Relaxed structures: amorphous Zn69Ga26Sn5 oxide

A learned potential made each cell by melting and quenching, and DFT then relaxed it at 0 K.

A cell of the glass, with its volume free (Ga12O54Sn2Zn32), relaxed in r2SCAN+rVV10:
100
Lattice="10.6404 0 0 0 10.6404 0 0 0 10.6404" pbc="T T T"
Ga 1.528 2.428 0.017
O 10.123 5.892 0.147
Zn 5.561 7.585 0.066
O 2.045 7.957 0.106
Zn 4.885 4.07 0.189
O 9.747 9.068 0.541
Ga 8.342 6.068 0.622
O 5.618 1.482 0.869
Zn 3.193 6.471 1.001
Zn 1.878 9.737 1.03
O 7.314 4.676 1.2
O 6.622 8.952 1.208
Zn 0.373 4.583 1.303
O 3.626 10.431 1.313
O 1.341 2.712 1.843
Ga 8.341 3.02 1.808
Zn 5.444 10.298 1.754
O 2.015 5.381 1.988
O 4.62 3.896 2.092
O 4.821 6.975 2.101
O 8.508 7.145 2.162
Ga 9.865 8.761 2.382
O 9.153 1.426 2.465
Zn 5.88 5.322 2.472
O 0.81 10.001 2.641
Zn 0.381 1.225 2.718
O 9.645 4.273 2.716
Zn 5.264 2.181 2.888
Zn 2.813 3.726 2.88
Zn 7.013 8.184 3.001
O 0.48 7.656 3.153
O 7.117 2.731 3.282
O 5.887 0.29 3.546
Zn 8.909 5.931 3.601
O 8.588 9.309 3.628
Zn 7.952 0.591 3.733
Zn 1.272 6.087 3.687
Zn 4.074 7.346 3.843
O 6.94 5.481 4.156
Ga 1.427 8.938 4.247
O 3.296 9.145 4.181
O 3.796 2.526 4.254
Zn 0.023 3.447 4.264
O 1.694 4.462 4.609
O 5.871 8.199 4.566
O 0.732 1.689 4.652
Ga 7.486 3.778 4.718
Ga 4.955 9.853 4.742
O 4.143 5.838 5.093
O 9.287 6.65 5.345
Zn 4.585 3.895 5.381
Zn 9.036 8.634 5.438
Zn 2.48 1.886 5.481
O 9.155 3.756 5.464
O 1.703 7.225 5.451
Zn 6.046 6.547 5.622
O 0.263 9.522 5.604
O 8.272 0.572 5.738
Zn 10.245 0.779 5.876
O 6.321 3.313 6.074
O 5.167 0.055 6.331
Zn 6.554 1.395 6.344
Sn 2.402 5.543 6.344
Ga 9.67 5.249 6.459
Zn 0.86 8.22 7.021
O 0.69 4.845 7.146
O 3.768 4.23 7.158
O 8.233 8.812 7.184
O 2.495 1.59 7.303
O 6.325 6.124 7.433
Ga 8.396 10.571 7.718
Zn 6.992 4.203 7.836
O 10.136 0.729 7.94
O 2.326 9.338 7.913
Zn 4.409 10.002 7.93
O 7.671 1.819 8.003
O 8.724 5.098 8.065
O 2.873 6.541 8.054
Zn 8.057 7.096 8.083
Zn 1.406 0.365 8.295
Zn 3.792 2.65 8.276
Zn 4.658 5.744 8.347
O 10.474 7.318 8.368
O 4.816 0.941 9.019
Zn 10.624 5.247 8.952
Zn 9.525 2.278 9.074
Ga 2.938 8.042 9.092
O 5.802 3.472 9.2
O 4.668 8.617 9.291
O 7.573 10.401 9.465
Sn 6.663 1.669 9.771
O 0.265 3.428 9.83
O 7.589 7.291 10.031
Zn 0.148 7.717 10.201
O 1.782 0.621 10.25
O 3.297 2.838 10.265
O 4.533 5.929 10.285
Ga 3.849 1.025 10.632
O 8.326 2.412 10.638
Ga 7.993 9.069 10.611

A cell of the glass, with its volume free (Ga12O53Sn2Zn31), relaxed in r2SCAN+rVV10:
98
Lattice="10.5047 0 0 0 10.5047 0 0 0 10.5047" pbc="T T T"
Ga 0.291 3.464 0.073
O 6.275 3.15 0.187
Zn 1.376 7.895 0.157
Zn 0.622 0.498 0.449
O 1.587 2.138 0.35
O 9.389 2.653 0.981
Zn 9.758 6.406 0.97
O 4.258 1.249 1.072
Ga 4.455 6.963 1.113
O 4.899 8.77 1.065
Ga 3.608 10.035 1.152
O 0.445 4.869 1.293
O 7.351 0.781 1.48
Ga 2.966 2.526 1.495
O 3.366 4.271 1.465
Zn 6.293 4.697 1.477
O 8.166 5.498 1.629
O 0.44 7.737 1.844
O 8.257 8.452 1.757
Zn 6.583 9.528 1.799
Zn 5.932 1.993 1.916
O 0.036 0.15 2.299
Zn 9.323 4.128 2.449
Zn 8.914 1.254 2.531
O 3.145 6.687 2.459
Zn 1.829 5.095 2.577
O 5.69 6.374 2.587
O 2.711 9.742 2.8
O 5.781 3.542 3.043
Zn 7.578 6.838 2.959
Zn 9.762 8.924 2.994
O 2.265 2.141 3.172
Zn 1.859 7.86 3.203
Ga 1.462 0.519 3.39
O 5.804 10.113 3.535
O 8.832 2.699 3.819
O 10.308 5.035 4.04
Sn 4.423 5.809 4.055
Zn 4.154 9.405 4.103
O 8.599 10.205 4.251
O 2.648 4.912 4.402
Zn 6.848 3.278 4.558
O 0.604 8.25 4.588
O 7.958 6.911 4.808
Zn 2.351 2.947 4.887
O 4.082 7.584 4.862
Zn 9.867 6.737 4.983
Ga 6.881 10.403 4.988
O 0.973 0.515 5.124
Ga 9.799 3.605 5.163
Ga 9.758 0.059 5.614
O 5.476 5.017 5.599
O 6.404 1.623 5.712
O 3.562 9.962 5.894
O 8.149 3.974 6.021
Zn 1.674 9.295 6.024
O 0.864 3.44 6.13
Zn 1.58 5.333 6.138
O 3.572 2.716 6.305
Zn 7.245 5.827 6.254
Zn 4.95 8.381 6.346
Zn 4.468 1.047 6.514
O 6.534 9.449 6.501
O 9.209 1.432 6.728
O 10.462 6.184 6.838
O 10.156 9.404 6.997
Ga 4.386 4.191 7.095
O 3.159 5.655 7.245
Sn 7.554 2.408 7.31
O 5.954 3.559 7.851
Zn 10.424 7.77 7.908
O 2.07 8.508 7.93
Zn 1.825 2.863 7.986
Zn 9.575 4.903 8.102
Zn 10.083 0.481 8.233
O 1.442 0.972 8.192
O 7.687 5.946 8.181
O 4.929 7.854 8.178
Ga 3.275 7.125 8.348
Zn 6.218 9.906 8.412
O 4.378 0.406 8.497
Ga 2.671 10.216 8.629
O 6.939 1.167 8.781
O 8.574 3.345 8.816
O 3.572 3.451 8.851
O 0.703 4.202 8.967
Zn 6.445 7.09 9.156
Zn 6.941 4.463 9.339
Zn 5.058 2.17 9.359
O 7.119 8.784 9.699
O 10.024 7.629 9.821
O 9.518 0.044 10.019
Zn 3.432 4.821 10.125
O 2.912 6.785 10.166
Zn 7.989 1.846 10.34
O 5.421 5.861 10.41
Ga 8.75 8.915 10.439
O 2.213 9.744 10.452

A cell of the glass, with its volume free (Ga12O56Sn3Zn32), relaxed in r2SCAN+rVV10:
103
Lattice="10.8989 0 0 0 10.8989 0 0 0 10.8989" pbc="T T T"
O 2.299 10.531 0.044
Zn 9.242 1.792 0.157
O 8.122 8.637 0.186
Zn 5.759 1.031 0.516
O 7.624 4.792 0.631
O 2.255 2.698 0.924
O 10.467 3.468 0.965
Sn 3.95 3.646 1.072
Sn 3.63 6.8 1.072
Zn 6.076 9.312 1.083
O 10.654 0.874 1.156
O 7.574 1.457 1.197
O 5.495 7.465 1.159
Sn 9.699 5.215 1.674
Zn 7.292 3.261 1.849
Zn 6.782 6.244 1.836
Zn 2.915 10.309 1.83
Ga 8.821 8.54 1.908
O 4.846 10.799 1.861
Ga 0.763 2.284 1.951
O 5.391 2.954 2.249
O 8.593 6.77 2.343
O 2.884 8.327 2.283
O 10.544 8.96 2.284
O 3.416 5.206 2.373
O 0.535 5.808 2.382
O 7.411 9.563 2.57
Zn 0.897 7.649 2.721
O 1.748 0.61 2.881
Zn 7.86 0.594 2.935
Zn 10.851 10.741 2.856
O 8.773 3.863 2.966
Zn 1.827 5.027 3.62
Zn 4.618 0.777 3.669
O 0.923 3.073 3.668
O 6.611 5.394 3.652
O 9.467 0.551 3.995
Zn 5.273 3.751 4.046
O 1.903 7.088 4.309
O 5.157 7.971 4.342
Ga 3.31 8.335 4.275
Zn 6.47 9.421 4.321
O 6.41 0.543 4.434
Zn 2.051 1.596 4.5
Ga 8.037 4.433 4.548
O 3.652 10.185 4.611
O 3.832 2.524 4.688
Ga 5.756 6.388 4.969
O 6.811 3.236 5.271
Zn 0.005 3.594 5.347
O 4.538 5.114 5.376
O 8.114 9.154 5.405
O 9.448 4.883 5.582
Ga 9.191 10.664 5.624
O 1.715 4.708 5.676
Ga 6.685 1.555 6.001
Ga 3.35 3.864 5.991
Zn 1.415 6.718 6.136
O 2.178 0.964 6.301
O 7.018 6.601 6.316
O 2.761 8.382 6.3
Ga 2.991 10.263 6.378
O 10.712 10.213 6.541
O 8.256 0.951 6.733
Ga 7.473 8.325 6.908
O 10.782 2.629 7.023
Zn 9.396 5.795 7.223
O 5.862 9.128 7.262
Zn 0.647 0.783 7.447
O 5.467 1.21 7.385
O 0.067 6.896 7.482
Zn 4.248 8.026 7.481
O 3.359 3.548 7.802
Zn 6.206 5.549 7.801
Zn 10.493 8.803 7.787
Zn 9.251 1.895 8.089
Zn 1.42 3.226 8.105
O 4.54 6.35 8.12
O 3.58 10.031 8.233
O 8.575 8.602 8.34
Ga 5.395 10.542 8.364
Zn 4.917 2.682 8.576
O 6.426 3.816 8.605
O 8.121 5.864 8.684
Zn 3.265 5.356 9.073
O 1.187 1.524 9.166
O 1.373 4.919 9.16
O 9.432 0.474 9.524
O 9.173 3.203 9.536
O 0.513 8.922 9.477
Zn 0.736 6.866 9.61
Zn 2.479 9.146 9.648
Ga 7.754 4.351 9.724
Zn 8.114 10.047 9.708
Zn 8.727 7.256 9.907
O 6.169 10.47 10.038
Zn 10.842 4.157 10.108
Zn 2.699 1.402 10.327
O 2.62 7.307 10.323
Zn 0.307 10.776 10.363
O 4.51 2.213 10.466
O 10.116 6.075 10.69
O 4.267 5.17 10.776

A cell of the glass, with its volume free (Ga12O54Sn2Zn32), relaxed in r2SCAN+rVV10:
100
Lattice="10.6752 0 0 0 10.6752 0 0 0 10.6752" pbc="T T T"
O 0.41 6.964 0.128
Zn 1.309 5.267 0.223
Zn 6.95 9.151 0.201
Zn 9.308 3.49 0.318
Zn 4.089 7.37 0.439
O 7.488 2.872 0.478
O 4.434 0.798 0.713
O 8.161 7.736 0.754
O 8.074 0.114 0.925
Zn 1.308 2.333 0.852
Zn 4.279 4.479 1.032
O 2.986 5.931 1.056
O 2.414 8.572 1.231
O 5.383 8.575 1.169
Ga 9.859 10.353 1.212
O 0.073 4.133 1.263
O 2.797 3.248 1.548
Zn 3.826 9.846 1.549
O 0.059 1.214 1.716
Zn 4.263 2.012 2.198
O 5.45 3.654 2.376
Zn 1.899 7.086 2.388
Zn 7.135 2.621 2.494
Ga 8.665 7.86 2.498
O 10.163 9.03 2.526
Ga 10.103 4.753 2.942
Zn 5.741 8.456 3.071
O 8.797 3.382 3.28
O 0.606 6.09 3.341
O 8.625 6.201 3.31
Zn 10.18 1.895 3.423
Zn 2.392 3.583 3.416
O 4.274 9.823 3.423
O 7.584 8.927 3.599
O 6.718 1.197 3.719
Zn 5.358 4.865 3.853
O 3.491 1.945 3.994
O 0.58 3.434 4.026
O 5.81 6.791 4.124
O 2.695 7.551 4.186
Ga 10.533 9.67 4.251
O 1.469 10.529 4.331
O 9.42 0.473 4.526
Zn 4.975 0.808 4.539
Ga 2.887 9.34 4.518
O 3.564 4.679 4.687
Ga 7.519 10.488 4.677
Ga 7.549 6.31 4.908
Zn 10.608 6.587 5.106
Zn 8.566 3.729 5.215
O 6.778 4.501 5.18
Ga 2.962 6.246 5.467
O 10.345 8.414 5.546
O 5.774 9.945 5.563
Zn 3.666 2.959 5.733
Zn 5.52 8.051 5.75
Zn 0.74 3.766 5.932
O 9.104 5.568 5.906
Zn 1.753 0.624 6.211
O 1.334 5.646 6.194
O 5.236 2.066 6.328
O 2.934 9.734 6.34
O 7.266 7.533 6.389
O 7.891 0.073 6.607
Zn 9.537 1.019 6.557
O 9.687 2.946 6.615
O 2.029 2.477 6.691
O 4.061 7.165 6.703
Zn 6.257 3.545 6.846
Zn 5.974 0.467 7.233
Zn 0.062 8.665 7.439
O 0.275 10.666 7.394
Zn 8.206 6.174 7.583
Zn 7.94 9.034 7.583
O 6.476 5.16 7.932
O 3.384 4.818 8.021
Sn 3.449 8.792 8.02
Zn 1.648 5.914 8.121
O 9.208 7.719 8.332
Zn 9.836 3.682 8.409
O 1.61 7.806 8.37
O 4.572 10.553 8.403
Zn 2.377 3.252 8.497
O 6.887 2.498 8.621
Ga 4.817 5.82 8.553
O 0.851 4.423 9.089
Zn 0.522 0.634 9.204
O 4.515 7.536 9.223
O 7.219 10.088 9.152
O 9.666 1.964 9.548
O 8.658 4.904 9.532
O 2.487 9.79 9.554
O 2.112 1.788 9.724
Ga 6.895 4.127 9.65
Ga 3.589 0.603 9.779
Sn 7.796 1.19 9.898
Zn 9.296 6.935 10.124
O 5.358 4.965 10.222
O 10.582 9.803 10.298
Ga 1.286 8.537 10.374

A cell of the glass, with its volume free (Ga12O54Sn2Zn32), relaxed in r2SCAN+rVV10:
100
Lattice="10.7119 0 0 0 10.7119 0 0 0 10.7119" pbc="T T T"
Ga 5.544 6.639 0.027
Zn 6.868 1.287 0.144
O 2.397 8.628 0.111
Ga 3.841 1.508 0.324
Zn 1.129 2.847 0.443
O 10.01 7.812 0.39
O 7.171 7.589 0.603
Zn 4.798 4.201 0.744
Zn 1.461 10.299 0.659
Zn 9.195 3.816 0.851
O 2.183 1.321 0.991
O 10.288 10.674 1.025
Zn 2.948 6.889 1.088
O 8.152 2.246 1.326
O 5.317 1.618 1.414
Zn 9.029 9.258 1.573
O 9.07 5.669 1.712
O 4.913 6.889 1.84
O 0.024 3.144 2.041
Zn 10.571 6.844 2.048
Zn 6.044 8.479 2.118
Zn 9.77 1.442 2.223
O 3.933 4.458 2.437
O 4.335 9.485 2.358
Zn 6.71 2.554 2.546
O 1.671 6.682 2.456
O 7.401 9.699 2.507
O 6.685 4.398 2.832
Zn 4.692 0.514 3.107
Ga 8.178 5.371 3.292
O 9.797 8.233 3.299
Sn 5.223 5.645 3.494
Zn 3.349 3.27 3.778
O 9.328 0.637 3.866
Zn 0.19 3.566 3.915
O 6.96 6.739 3.887
Ga 3.518 8.784 3.853
O 1.841 9.685 3.933
Ga 7.624 0.036 3.998
O 6.287 1.33 3.983
O 3.242 1.451 3.961
Ga 2.063 6.114 4.163
O 3.779 6.923 4.338
O 9.353 4.622 4.456
Zn 8.341 7.955 4.583
Ga 0.351 8.743 4.554
O 1.955 4.36 4.687
Ga 1.852 0.681 4.871
O 5.002 4.141 5.028
O 4.516 9.67 5.115
O 0.562 2.051 5.188
O 1.006 7.141 5.227
O 7.625 9.589 5.446
Zn 6.165 2.522 5.553
Zn 9.666 0.914 5.801
Zn 5.977 8.752 5.809
O 10.615 9.825 5.965
O 8.112 2.187 6.137
Zn 8.874 3.978 6.237
O 8.948 7.167 6.271
Zn 3.931 4.642 6.464
Zn 1.488 3.121 6.565
O 2.233 0.542 6.654
Zn 4.046 10.666 6.736
Zn 0.128 6.345 6.782
O 5.475 1.241 6.926
O 5.906 7.235 6.867
O 10.696 4.396 7.064
Zn 9.402 8.854 7.337
O 7.452 4.744 7.351
Ga 7.551 6.559 7.357
Zn 1.375 9.668 7.476
O 3.099 3.251 7.623
Zn 7.361 1.164 7.665
O 3.185 5.821 7.706
Zn 4.24 7.36 7.824
O 8.967 0.054 7.871
O 3.329 9.085 7.863
O 0.394 7.875 7.957
Zn 4.678 2.146 8.456
Zn 10.491 4.09 8.94
O 8.162 7.513 8.855
O 6.685 2.231 9.165
Zn 7.284 4.057 9.162
Ga 2.951 4.601 9.165
O 0.742 10.216 9.348
O 5.199 8.167 9.632
O 4.326 0.337 9.707
Sn 9.727 0.432 9.737
Zn 7.051 8.881 9.729
Ga 3.714 9.329 9.668
Zn 0.659 8.176 9.786
O 10.197 2.342 9.899
O 8.997 4.901 9.9
O 1.346 4.399 10.026
O 3.958 3.12 10.073
O 3.768 5.854 10.404
O 7.921 10.42 10.395
O 6.329 4.989 10.554
Ga 8.617 6.602 10.599

A cell of the glass, with its volume free (Ga12O56Sn3Zn32), relaxed in r2SCAN+rVV10:
103
Lattice="10.8144 0 0 0 10.8144 0 0 0 10.8144" pbc="T T T"
O 3.356 3.748 0.035
O 7.479 6.732 0.104
O 4.13 7.27 0.092
Zn 0.173 5.107 0.24
Zn 8.245 2.482 0.253
Ga 9.785 10.639 0.45
O 10.486 6.888 0.648
Zn 5.243 3.076 0.718
Zn 4.779 0.079 0.911
O 8.852 9.103 0.899
Ga 2.253 2.628 1.102
O 5.932 4.81 1.35
O 0.837 10.012 1.453
O 4.088 1.775 1.585
O 9.519 1.163 1.727
O 0.934 4.064 1.67
Zn 7.011 9.122 1.654
Zn 8.651 6.833 1.77
O 7.209 2.569 1.884
Zn 3.626 7.748 1.87
Zn 0.315 8.181 1.946
O 3.769 9.645 2.022
O 6.458 10.712 2.588
O 1.737 1.617 2.705
O 3.386 4.292 2.731
Zn 7.547 4.29 2.686
O 1.901 7.096 2.669
Ga 2.481 10.672 2.72
Ga 1.853 5.267 2.84
Ga 4.954 5.228 2.86
O 9.165 5.254 2.901
Zn 0.009 0.43 3.052
Zn 10.418 3.587 3.069
O 7.451 7.847 3.093
Sn 7.968 1.242 3.197
O 4.598 6.927 3.349
Zn 3.676 2.415 3.511
O 10.317 7.799 3.75
O 6.179 4.481 4.047
O 1.338 10.086 4.109
O 9.206 10.69 4.116
O 3.759 0.525 4.189
O 9.266 2.555 4.153
Ga 5.48 10.745 4.173
O 0.858 4.737 4.329
Zn 8.74 8.835 4.252
Zn 1.31 8.132 4.401
Zn 10.067 5.981 4.53
Zn 6.05 7.479 4.476
O 6.549 1.371 4.692
O 3.758 3.291 5.229
O 5.666 9.294 5.299
Zn 2.308 0.311 5.418
Zn 9.904 1.384 5.605
Zn 1.959 3.781 5.626
Ga 5.3 4.185 5.623
O 1.087 1.921 5.802
O 5.243 6.065 6.049
O 2.346 8.084 5.98
O 7.952 8.163 6.071
Zn 3.469 6.654 6.348
O 10.355 6.393 6.384
Zn 6.96 1.603 6.554
O 8.577 0.667 6.812
O 6.01 3.168 6.973
O 2.494 5.091 7.133
Ga 9.449 7.818 7.125
Sn 6.636 9.399 7.069
O 10.51 9.401 7.091
O 2.338 10.665 7.347
Ga 1.494 8.952 7.395
Ga 1.481 1.552 7.605
O 5.831 0.324 7.799
Zn 0.784 5.967 7.788
Zn 6.023 6.373 7.838
O 5.47 8.168 8.144
O 10.619 1.61 8.202
O 3.022 2.372 8.186
O 7.421 5.149 8.295
Ga 9.568 10.794 8.305
Zn 4.022 0.655 8.406
O 8.025 9.564 8.541
Ga 6.281 3.767 8.671
O 1.55 7.635 8.666
O 9.402 7.217 8.881
Sn 2.978 4.246 8.986
O 4.869 5.026 8.998
O 0.98 4.616 9.287
Zn 6.854 0.407 9.602
Zn 10.695 2.777 9.728
Zn 8.621 5.591 9.693
O 10.768 9.988 9.737
Zn 4.581 8.769 9.842
Zn 0.102 7.997 9.909
O 8.731 0.867 9.984
O 6.37 2.465 9.958
Zn 8.032 8.36 10.031
O 3.545 10.463 9.983
O 9.369 3.977 10.5
Zn 1.709 10.666 10.504
O 1.234 1.742 10.645
Zn 5.607 6.126 10.794
O 6.127 9.803 10.768
